Relaxed surfaces of Ni2Pd3 (P4/mmm)

Miller indices refer to the conventional cell with roughly a = 2.7 Å, c = 18.1 Å. A slab's termination, or an adsorbate's site, needn't be the most stable one. Unless it was free, the lattice is the bulk crystal's, which may come from another functional.

A (001) slab (4 Ni and 6 Pd atoms, net moment 5 μB), relaxed in r2SCAN with the first 4 atoms held:
10
Lattice="2.709 0 0 0 2.709 0 0 0 30.3181" pbc="T T F"
Ni 1.355 1.355 12.414
Ni 0 0 13.899
Pd 1.355 1.355 15.646
Pd 0 0 17.687
Pd 0 0 7.171
Pd 1.355 1.355 9.177
Ni 0 0 10.913
Pd 1.355 1.355 19.73
Ni 0 0 21.455
Pd 1.355 1.355 23.162

A (001) slab (4 Ni and 6 Pd atoms, net moment 4.9 μB), relaxed in r2SCAN with the first 4 atoms held:
10
Lattice="2.709 0 0 0 2.709 0 0 0 30.3235" pbc="T T F"
Ni 0 0 11.858
Pd 1.355 1.355 13.606
Pd 0 0 15.646
Pd 1.355 1.355 17.693
Pd 1.355 1.355 7.165
Ni 0 0 8.887
Ni 1.355 1.355 10.351
Ni 0 0 19.42
Pd 1.355 1.355 21.129
Pd 0 0 23.143

A (105) slab (20 Ni and 30 Pd atoms, net moment 27 μB), relaxed in r2SCAN:
50
Lattice="2.709 0 0 0 22.5946 0 0 0 23.4136" pbc="T T F"
Pd 1.355 18.193 7.111
Ni 0 15.99 7.235
Pd 1.355 8.889 7.269
Pd 0 11.344 7.321
Pd 1.355 13.812 7.309
Pd 0 20.678 7.26
Pd 1.355 0.535 7.486
Ni 0 6.678 7.475
Ni 0 2.651 7.744
Ni 1.355 4.656 7.728
Pd 1.355 16.629 9.338
Ni 0 14.411 9.405
Pd 0 19.044 9.412
Pd 1.355 7.398 9.529
Ni 0 5.168 9.634
Pd 0 9.81 9.563
Pd 1.355 12.216 9.595
Pd 1.355 21.463 9.581
Ni 0 1.068 9.678
Ni 1.355 3.116 9.715
Pd 1.355 15.008 11.528
Pd 0 17.45 11.62
Ni 1.355 1.553 11.707
Ni 0 3.6 11.693
Pd 1.355 5.812 11.698
Ni 0 12.85 11.707
Pd 1.355 19.889 11.716
Ni 0 22.101 11.721
Pd 0 8.251 11.794
Pd 1.355 10.692 11.885
Ni 0 2.038 13.735
Ni 1.355 22.585 13.699
Pd 1.355 4.238 13.832
Pd 1.355 13.485 13.819
Ni 0 20.532 13.78
Pd 0 15.891 13.85
Pd 1.355 18.303 13.885
Pd 0 6.657 14.002
Ni 0 11.29 14.009
Pd 1.355 9.072 14.075
Ni 0 0.455 15.67
Ni 1.355 21.045 15.685
Pd 1.355 2.571 15.928
Ni 0 19.023 15.938
Pd 1.355 11.889 16.104
Pd 0 14.357 16.092
Pd 1.355 16.812 16.145
Pd 0 5.023 16.153
Ni 0 9.711 16.178
Pd 1.355 7.507 16.303

A (103) slab (20 Ni and 30 Pd atoms, net moment 26.6 μB), relaxed in r2SCAN with the first 20 atoms held:
50
Lattice="2.709 0 0 0 19.8266 0 0 0 27.3334" pbc="T T F"
Ni 1.355 6.582 11.455
Ni 0 16.495 11.455
Pd 1.355 14.369 11.985
Ni 0 4.672 12.082
Pd 0 11.947 12.382
Pd 1.355 2.523 12.601
Pd 1.355 9.531 12.78
Pd 0 0.106 13
Ni 0 7.381 13.3
Pd 1.355 17.511 13.397
Ni 1.355 5.471 13.926
Ni 0 15.385 13.926
Pd 1.355 13.259 14.456
Ni 0 3.562 14.553
Pd 0 10.837 14.852
Pd 1.355 1.412 15.072
Pd 1.355 8.42 15.251
Pd 0 18.822 15.471
Ni 0 6.271 15.771
Pd 1.355 16.4 15.868
Ni 0 6.816 7.463
Pd 1.355 4.694 7.631
Pd 0 2.305 8.035
Pd 1.355 19.72 8.424
Ni 0 9.374 8.563
Ni 0 17.616 8.992
Ni 1.355 7.552 9.247
Pd 1.355 15.52 9.483
Ni 0 5.618 9.645
Pd 0 13.118 9.899
Pd 1.355 3.535 10.145
Pd 1.355 10.728 10.203
Pd 0 1.18 10.516
Ni 0 8.583 10.9
Pd 1.355 18.644 10.931
Ni 1.355 4.347 16.354
Ni 0 14.271 16.428
Pd 1.355 12.118 16.925
Ni 0 2.398 16.966
Pd 0 9.741 17.328
Pd 1.355 0.285 17.6
Pd 1.355 7.361 17.697
Pd 0 17.689 17.939
Ni 0 5.272 18.131
Pd 1.355 15.26 18.381
Ni 1.355 3.409 18.615
Ni 0 13.143 18.869
Pd 1.355 11.008 19.42
Pd 0 8.599 19.812
Pd 1.355 6.172 20.1

A (102) slab (32 Ni and 48 Pd atoms, net moment 43.1 μB), relaxed in r2SCAN with the first 30 atoms held:
80
Lattice="2.709 0 0 0 37.7571 0 0 0 24.6603" pbc="T T F"
Pd 1.355 16.063 10.538
Pd 1.355 34.941 10.538
Pd 0 2.832 10.817
Pd 0 21.711 10.817
Ni 1.355 8.273 11.033
Ni 1.355 27.152 11.033
Pd 0 13.714 11.249
Pd 0 32.592 11.249
Pd 1.355 0.484 11.527
Pd 1.355 19.362 11.527
Ni 0 6.462 11.904
Ni 0 25.34 11.904
Pd 1.355 11.37 11.96
Pd 1.355 30.248 11.96
Ni 0 17.324 12.33
Ni 0 36.202 12.33
Pd 1.355 4.399 12.7
Pd 1.355 23.277 12.7
Ni 0 9.307 12.756
Ni 0 28.186 12.756
Pd 1.355 15.285 13.133
Pd 1.355 34.164 13.133
Pd 0 2.055 13.412
Pd 0 20.934 13.412
Ni 1.355 7.496 13.628
Ni 1.355 26.374 13.628
Pd 0 12.936 13.844
Pd 0 31.815 13.844
Pd 1.355 18.585 14.122
Pd 1.355 37.463 14.122
Ni 0 37.717 7.372
Pd 1.355 6.077 7.586
Pd 1.355 24.88 7.6
Ni 0 10.714 7.861
Ni 0 29.571 7.86
Pd 1.355 35.676 7.906
Pd 1.355 16.949 8
Pd 0 3.701 8.143
Pd 0 22.487 8.187
Ni 1.355 8.854 8.607
Pd 0 14.576 8.622
Ni 1.355 27.718 8.611
Pd 0 33.401 8.64
Pd 1.355 1.443 8.853
Pd 1.355 20.173 8.87
Pd 1.355 12.273 9.279
Pd 1.355 31.111 9.29
Ni 0 7.132 9.447
Ni 0 25.997 9.441
Ni 0 37.03 9.677
Ni 0 18.15 9.751
Pd 1.355 5.11 10.112
Ni 0 10.149 10.145
Pd 1.355 23.982 10.12
Ni 0 29.012 10.152
Ni 0 5.62 14.515
Pd 1.355 10.659 14.548
Ni 0 24.514 14.508
Pd 1.355 29.544 14.541
Ni 0 35.375 14.91
Ni 0 16.496 14.983
Ni 0 8.637 15.213
Ni 0 27.529 15.219
Pd 1.355 3.496 15.381
Pd 1.355 22.415 15.371
Pd 1.355 14.326 15.808
Pd 1.355 33.353 15.791
Pd 0 1.192 16.038
Pd 0 20.125 16.02
Ni 1.355 25.807 16.049
Ni 1.355 6.915 16.053
Pd 0 12.068 16.518
Pd 0 31.039 16.473
Pd 1.355 36.577 16.66
Ni 0 5.054 16.799
Pd 1.355 17.85 16.755
Ni 0 23.955 16.8
Pd 1.355 9.692 17.075
Pd 1.355 28.646 17.06
Ni 0 15.809 17.288
